Relaxed structures: P-3m1 Ge2As2Te5(0001) on P-421m BaS3(101)

4 cells of Ge2As2Te5(0001) on 1 of BaS3(101), with [1-100] along [010]; the film is strained by −2.3% and −3.5% in the plane and +3.1% along its normal. The learned potential PET-MAD placed the film on the substrate, for up to three pairs of terminations. DFT then relaxed up to 6 Å on each side of the interface, with the rest of the substrate held and the rest of the film rigid, and the same atoms of each slab alone.

The interface (16 As, 12 Ba, 16 Ge, 36 S and 40 Te atoms), relaxed in r2SCAN+rVV10:
120
Lattice="6.8689 0 0 0 8.0323 0 0 0 69.12" pbc="T T F"
S 4.629 2.552 7.244
Ba 3.442 7.825 8.078
S 2.286 4.747 8.511
S 0.056 7.42 8.543
S 5.658 5.816 8.822
S 3.501 3.094 8.89
Ba 6.809 2.901 9.571
S 1.192 7.954 10.204
S 4.672 0.553 10.896
Ba 3.422 5.653 11.423
S 2.189 2.691 12.131
S 6.86 5.264 12.157
S 3.411 1.046 12.472
S 5.638 3.614 12.481
Ba 0 0.601 13.201
S 1.231 5.719 13.757
S 4.665 6.453 14.425
Ba 3.434 3.538 14.981
S 2.204 0.525 15.701
S 0 3.091 15.72
S 5.638 1.456 16.042
S 3.434 6.923 16.023
Ba 0 6.475 16.762
S 1.231 3.561 17.318
S 4.665 4.294 17.985
Ba 3.434 1.38 18.542
S 0 0.932 19.28
S 2.204 6.399 19.262
S 3.434 4.765 19.584
S 5.638 7.33 19.603
Ba 0 4.317 20.322
S 1.231 1.403 20.879
S 4.665 2.136 21.546
Ba 3.434 7.254 22.103
S 2.2 4.244 22.843
S 6.848 6.807 22.824
S 5.62 5.162 23.146
S 3.428 2.595 23.15
Ba 6.861 2.182 23.892
S 1.228 7.287 24.415
S 4.626 7.966 25.093
Ba 3.408 4.999 25.697
S 6.862 4.725 26.302
S 2.213 2.068 26.459
S 3.467 0.449 26.745
S 5.66 3.102 26.779
Ba 6.854 0.072 27.285
S 1.164 5.307 27.922
Te 5.364 5.265 30.289
Te 5.372 1.259 30.381
Te 1.999 3.19 30.359
Te 1.966 7.319 30.374
As 6.62 3.232 31.945
As 6.527 7.248 31.904
As 3.04 1.236 31.985
As 3.201 5.19 31.964
Te 0.767 1.246 33.794
Te 4.219 3.265 33.846
Te 0.775 5.259 33.848
Te 4.214 7.251 33.868
Ge 5.34 1.234 35.61
Ge 1.905 3.242 35.61
Ge 5.34 5.25 35.61
Ge 1.905 7.258 35.61
Te 3.051 1.236 37.431
Te 6.485 3.244 37.431
Te 3.051 5.252 37.431
Te 6.485 7.26 37.431
Ge 0.757 1.23 39.252
Ge 4.192 3.238 39.252
Ge 0.757 5.246 39.252
Ge 4.192 7.254 39.252
Te 5.333 1.234 41.001
Te 1.898 3.242 41.001
Te 5.333 5.25 41.001
Te 1.898 7.258 41.001
As 3.038 1.227 42.915
As 6.472 3.235 42.915
As 3.038 5.244 42.915
As 6.472 7.252 42.915
Te 0.745 1.232 44.511
Te 4.18 3.24 44.511
Te 0.745 5.248 44.511
Te 4.18 7.256 44.511
Te 5.358 1.237 47.769
Te 1.923 3.245 47.769
Te 5.358 5.253 47.769
Te 1.923 7.261 47.769
As 3.059 1.239 49.364
As 6.493 3.247 49.364
As 3.059 5.255 49.364
As 6.493 7.263 49.364
Te 0.769 1.237 51.276
Te 4.203 3.245 51.276
Te 0.769 5.253 51.276
Te 4.203 7.261 51.276
Ge 5.34 1.234 53.024
Ge 1.905 3.242 53.024
Ge 5.34 5.25 53.024
Ge 1.905 7.258 53.024
Te 3.051 1.236 54.845
Te 6.485 3.244 54.845
Te 3.051 5.252 54.845
Te 6.485 7.26 54.845
Ge 0.757 1.23 56.666
Ge 4.192 3.238 56.666
Ge 0.757 5.246 56.666
Ge 4.192 7.254 56.666
Te 5.327 1.236 58.412
Te 1.892 3.244 58.412
Te 5.327 5.252 58.412
Te 1.892 7.26 58.412
As 3.025 1.23 60.283
As 6.459 3.238 60.283
As 3.025 5.246 60.283
As 6.459 7.254 60.283
Te 0.726 1.234 61.904
Te 4.161 3.242 61.904
Te 0.726 5.25 61.904
Te 4.161 7.258 61.904

The strained slab of P-3m1 Ge2As2Te5(0001) alone (16 As, 16 Ge and 40 Te atoms), relaxed in r2SCAN+rVV10:
72
Lattice="6.8689 0 0 0 8.0323 0 0 0 44.8" pbc="T T F"
Te 5.374 1.222 6.634
Te 1.939 3.23 6.633
Te 5.373 5.239 6.633
Te 1.939 7.247 6.633
As 3.109 1.217 8.224
As 6.543 3.224 8.223
As 3.109 5.233 8.223
As 6.543 7.24 8.224
Te 0.766 1.224 10.107
Te 4.201 3.232 10.107
Te 0.766 5.239 10.106
Te 4.201 7.248 10.107
Ge 5.337 1.219 11.874
Ge 1.903 3.227 11.874
Ge 5.337 5.236 11.874
Ge 1.903 7.244 11.874
Te 3.049 1.221 13.695
Te 6.483 3.229 13.695
Te 3.049 5.237 13.695
Te 6.483 7.245 13.695
Ge 0.755 1.215 15.516
Ge 4.189 3.223 15.516
Ge 0.755 5.231 15.516
Ge 4.189 7.239 15.516
Te 5.33 1.219 17.265
Te 1.896 3.227 17.265
Te 5.33 5.235 17.265
Te 1.896 7.244 17.265
As 3.035 1.212 19.179
As 6.47 3.221 19.179
As 3.035 5.229 19.179
As 6.47 7.237 19.179
Te 0.743 1.217 20.775
Te 4.177 3.225 20.775
Te 0.743 5.233 20.775
Te 4.177 7.241 20.775
Te 5.355 1.222 24.033
Te 1.921 3.231 24.033
Te 5.355 5.239 24.033
Te 1.921 7.247 24.033
As 3.056 1.224 25.628
As 6.491 3.232 25.628
As 3.056 5.24 25.628
As 6.491 7.248 25.628
Te 0.766 1.222 27.54
Te 4.201 3.231 27.54
Te 0.766 5.239 27.54
Te 4.201 7.247 27.54
Ge 5.337 1.219 29.288
Ge 1.903 3.227 29.288
Ge 5.337 5.236 29.288
Ge 1.903 7.244 29.288
Te 3.049 1.221 31.109
Te 6.483 3.229 31.109
Te 3.049 5.237 31.109
Te 6.483 7.245 31.109
Ge 0.755 1.215 32.93
Ge 4.189 3.223 32.93
Ge 0.755 5.231 32.93
Ge 4.189 7.239 32.93
Te 5.324 1.221 34.676
Te 1.89 3.229 34.676
Te 5.324 5.237 34.676
Te 1.89 7.246 34.676
As 3.022 1.215 36.547
As 6.457 3.223 36.547
As 3.022 5.231 36.547
As 6.457 7.239 36.547
Te 0.724 1.219 38.167
Te 4.158 3.227 38.167
Te 0.724 5.235 38.167
Te 4.158 7.243 38.167
